Relaxed structures: P-4m2 Si3Ge(112) [diamond structure (110)] on F-43m ZnTe(110)

2 cells of Si3Ge(112) on 3 of ZnTe(110), with [11-1] along [1-1-2]; the film is strained by −3.7% and −3.9% in the plane and +2.6% along its normal. The learned potential PET-MAD placed the film on the substrate, for up to three pairs of terminations. DFT then relaxed up to 6 Å on each side of the interface, with the rest of the substrate held and the rest of the film rigid, and the same atoms of each slab alone.

The interface (Ge24H8Si72Te27Zn27), relaxed in r2SCAN+rVV10:
158
Lattice="4.303 6.0853 0 -8.606 6.0853 0 0 0 56" pbc="T T F"
Te -2.155 4.4 6.707
Te 2.148 4.4 6.707
Te -2.155 10.485 6.707
Zn -4.308 5.62 7.435
Zn -0.005 5.62 7.435
Zn -4.308 11.705 7.435
Zn -2.153 3.059 8.968
Zn 2.15 3.059 8.968
Zn -2.153 9.144 8.968
Te -0.003 1.528 9.072
Te -4.306 7.613 9.072
Te -0.003 7.614 9.072
Te -2.151 4.547 11.176
Te 2.152 4.547 11.176
Zn -4.302 6.075 11.219
Zn 0.001 6.075 11.219
Te -2.151 10.633 11.176
Zn -4.302 12.16 11.219
Te 0 1.521 13.342
Zn -2.151 3.043 13.342
Zn 2.151 3.043 13.342
Te -4.303 7.607 13.342
Te 0 7.607 13.342
Zn -2.151 9.128 13.342
Zn 0 0 15.494
Te -6.454 4.564 15.494
Te -2.151 4.564 15.494
Te 2.151 4.564 15.494
Zn -4.303 6.085 15.494
Zn 0 6.085 15.494
Te 0 1.521 17.645
Zn -2.151 3.043 17.645
Zn 2.151 3.043 17.645
Te -4.303 7.607 17.645
Te 0 7.607 17.645
Zn -2.151 9.128 17.645
Zn 0.012 5.981 19.7
Te -6.475 4.602 19.754
Te -2.186 4.571 19.764
Zn -4.335 6.1 19.775
Te 2.155 4.512 19.879
Zn 4.266 6.103 19.854
Zn -2.109 2.967 21.827
Te 0.045 7.553 21.782
Te -4.306 7.701 21.832
Zn -2.078 9.049 21.793
Te -0.02 1.48 22.107
Zn 2.096 3.021 22.139
Te -6.376 4.639 23.775
Te -2.324 4.645 23.852
Zn -4.342 6.292 24.01
Zn -0.816 6.803 24.08
Te 2.204 4.439 24.493
Zn -0.138 1.066 24.773
Ge -4.546 7.45 26.094
Si -2.033 1.51 26.168
Si -1.949 3.787 26.249
Si 0.013 7.06 26.22
Si -6.866 6.95 26.25
Si -4.661 9.77 26.308
Si -2.555 10.729 26.268
Ge 0.208 4.723 26.443
Ge -3.287 4.599 28.104
Si -3.412 6.929 28.137
Si -1.229 9.905 28.073
Si -1.195 7.61 28.156
Si 3.163 4.577 28.333
Si 3.054 6.893 28.262
Ge 0.961 1.514 28.357
Si 1.02 3.835 28.451
Si -2.33 3.858 30.193
Si -0.205 6.905 30.177
Si -4.359 7.609 30.188
Ge 2.013 7.61 30.242
Si -4.369 9.906 30.239
Ge -2.157 10.642 30.177
Si -0.162 4.616 30.271
Si -6.536 6.882 30.278
Si 0.987 1.537 32.2
Si 0.92 3.835 32.187
Si -3.316 4.58 32.2
Ge 3.133 4.567 32.213
Si -3.382 6.878 32.187
Si 3.112 6.896 32.225
Ge -1.17 7.609 32.213
Si -1.191 9.939 32.225
Si -2.302 3.842 34.175
Ge -0.089 4.574 34.201
Si -6.605 6.885 34.175
Si -0.111 6.903 34.214
Ge -4.392 7.617 34.201
Si 2.067 7.63 34.189
Si -4.414 9.946 34.214
Si -2.236 10.672 34.189
Ge 0.992 1.538 36.19
Si 0.97 3.868 36.203
Ge -3.311 4.581 36.19
Si 3.148 4.594 36.178
Si -3.333 6.91 36.203
Si 3.082 6.892 36.164
Si -1.155 7.637 36.178
Si -1.221 9.935 36.164
Si -2.252 3.875 38.191
Si -0.074 4.601 38.166
Si -6.555 6.917 38.191
Si -0.14 6.899 38.153
Si -4.377 7.644 38.166
Ge 2.072 7.631 38.179
Si -4.443 9.942 38.153
Ge -2.231 10.673 38.179
Si 0.941 3.863 40.141
Si -3.362 6.906 40.141
Si -1.171 0.839 40.18
Si 1.007 1.566 40.155
Si -5.474 3.882 40.18
Si -3.296 4.608 40.155
Ge 3.153 4.595 40.167
Ge -1.15 7.638 40.167
Si -2.216 1.573 42.144
Si -2.281 3.871 42.13
Si -6.519 4.615 42.144
Si -6.584 6.913 42.13
Ge -0.069 4.602 42.156
Si -0.09 6.931 42.169
Ge -4.372 7.645 42.156
Si -4.394 9.974 42.169
Ge 0.999 1.56 44.136
Ge -3.304 4.603 44.136
Si 3.163 4.607 44.126
Si 3.094 6.901 44.108
Si -1.14 7.649 44.126
Si -1.209 9.943 44.108
Si 0.985 3.89 44.154
Si -3.318 6.933 44.154
Si -2.247 3.887 46.129
Si -0.065 4.607 46.105
Si -6.55 6.929 46.129
Si -0.137 6.906 46.1
Si -4.368 7.65 46.105
Ge 2.088 7.634 46.124
Si -4.439 9.949 46.1
Ge -2.215 10.677 46.124
Si -1.153 0.832 48.117
Si 1.018 1.571 48.085
Si -5.456 3.874 48.117
Si 0.927 3.867 48.083
Si -3.285 4.613 48.085
Ge 3.142 4.591 48.108
Si -3.376 6.91 48.083
Ge -1.161 7.633 48.108
H -1.927 1.38 49.27
H -2.516 4.105 49.261
H -6.229 4.423 49.27
H 0.163 4.397 49.25
H -0.382 7.047 49.293
H -6.819 7.148 49.261
H -4.14 7.439 49.25
H -4.685 10.089 49.293

The strained slab of P-4m2 Si3Ge(112) [diamond structure (110)] alone (Ge24H8Si72), relaxed in r2SCAN+rVV10:
104
Lattice="4.303 6.0853 0 -8.606 6.0853 0 0 0 38.4" pbc="T T F"
Ge 0.319 4.521 7.435
Ge -4.186 7.281 7.437
Si -1.976 1.498 7.63
Si -2.154 10.359 7.62
Si -1.714 3.711 8.336
Si -6.25 6.453 8.322
Si 0.314 6.732 8.35
Si -4.18 9.46 8.364
Si 0.826 3.816 9.802
Si -5.469 3.89 9.759
Si 3.037 6.783 9.758
Si -3.363 7.025 9.801
Ge 0.962 1.459 9.875
Si 3.059 4.472 9.892
Ge -3.242 4.653 9.866
Si -1.136 7.666 9.902
Si -0.102 4.557 11.84
Si -4.389 7.62 11.84
Ge 2.084 7.58 11.823
Ge -2.21 10.641 11.825
Si -2.284 3.845 11.9
Si -6.576 6.892 11.904
Si -0.144 6.864 11.87
Si -4.449 9.916 11.868
Si 0.978 1.533 13.848
Si 0.912 3.831 13.835
Si -3.325 4.575 13.848
Si -3.391 6.873 13.835
Ge 3.124 4.562 13.861
Si 3.103 6.891 13.874
Ge -1.179 7.605 13.861
Si -1.2 9.934 13.874
Si -2.31 3.838 15.823
Ge -0.098 4.569 15.849
Si -6.613 6.88 15.823
Ge -4.401 7.612 15.849
Si 2.059 7.625 15.837
Si -2.244 10.668 15.837
Si -0.119 6.899 15.862
Si -4.422 9.941 15.862
Ge 0.983 1.534 17.838
Ge -3.32 4.577 17.838
Si 3.139 4.59 17.826
Si 3.073 6.887 17.812
Si -1.164 7.632 17.826
Si -1.23 9.93 17.812
Si 0.961 3.863 17.851
Si -3.341 6.906 17.851
Si -2.261 3.87 19.839
Si -0.083 4.597 19.814
Si -6.564 6.913 19.839
Si -0.149 6.895 19.801
Si -4.386 7.639 19.814
Ge 2.064 7.626 19.827
Si -4.452 9.937 19.801
Ge -2.239 10.669 19.827
Si -1.18 0.835 21.828
Si 0.998 1.561 21.803
Si -5.483 3.877 21.828
Si 0.932 3.859 21.789
Si -3.305 4.604 21.803
Ge 3.144 4.591 21.815
Si -3.371 6.902 21.789
Ge -1.158 7.633 21.815
Si -2.29 3.866 23.778
Ge -0.078 4.598 23.804
Si -6.593 6.909 23.778
Si -0.099 6.927 23.817
Ge -4.381 7.641 23.804
Si 2.079 7.654 23.792
Si -4.402 9.97 23.817
Si -2.224 10.696 23.792
Ge 0.991 1.556 25.784
Si 0.977 3.886 25.802
Ge -3.312 4.598 25.784
Si 3.155 4.602 25.775
Si -3.326 6.929 25.802
Si 3.086 6.896 25.756
Si -1.148 7.645 25.775
Si -1.217 9.939 25.756
Si -0.145 6.902 27.748
Si -4.448 9.945 27.748
Si -2.255 3.882 27.777
Si -0.074 4.603 27.753
Si -6.558 6.925 27.777
Si -4.377 7.646 27.753
Ge 2.079 7.63 27.772
Ge -2.224 10.673 27.772
Si 1.01 1.566 29.733
Si 0.918 3.863 29.73
Si -3.293 4.609 29.733
Si -3.385 6.905 29.73
Si -1.162 0.827 29.765
Si -5.465 3.87 29.765
Ge 3.134 4.586 29.756
Ge -1.169 7.629 29.756
H -1.935 1.376 30.918
H -2.525 4.101 30.909
H -6.238 4.418 30.918
H 0.154 4.392 30.898
H -0.391 7.042 30.941
H -6.828 7.143 30.909
H -4.149 7.435 30.898
H -4.694 10.085 30.941
